Relaxed structures: I41/amd Sn(100) on P63/mmc Cr2AlC(10-10)

4 cells of Sn(100) on 2 of Cr2AlC(10-10), with [010] along [1-210]; the film is strained by −1.1% and −3.2% in the plane and +1.8% along its normal. The learned potential PET-MAD placed the film on the substrate, for up to three pairs of terminations. DFT then relaxed up to 6 Å on each side of the interface, with the rest of the substrate held and the rest of the film rigid, and the same atoms of each slab alone.

The strained slab of I41/amd Sn(100) alone (Sn32), relaxed in r2SCAN+rVV10:
32
Lattice="5.6485 0 0 0 12.6033 0 0 0 22.4" pbc="T T F"
Sn 2.869 0.639 6.742
Sn 0.045 2.502 6.741
Sn 2.869 3.79 6.742
Sn 0.045 5.653 6.741
Sn 2.869 6.941 6.742
Sn 0.045 8.804 6.74
Sn 2.869 10.092 6.743
Sn 0.045 11.955 6.741
Sn 2.869 0.798 9.683
Sn 0.046 2.342 9.683
Sn 2.869 3.949 9.683
Sn 0.046 5.493 9.683
Sn 2.869 7.1 9.683
Sn 0.046 8.643 9.682
Sn 2.869 10.251 9.684
Sn 0.046 11.794 9.682
Sn 2.874 0.958 12.688
Sn 0.047 2.18 12.687
Sn 2.874 4.109 12.688
Sn 0.047 5.331 12.687
Sn 2.874 7.26 12.688
Sn 0.047 8.482 12.687
Sn 2.874 10.41 12.688
Sn 0.047 11.632 12.687
Sn 2.872 0.625 15.665
Sn 0.047 2.515 15.665
Sn 2.872 3.776 15.665
Sn 0.047 5.665 15.665
Sn 2.872 6.926 15.665
Sn 0.047 8.816 15.665
Sn 2.872 10.077 15.665
Sn 0.047 11.967 15.665
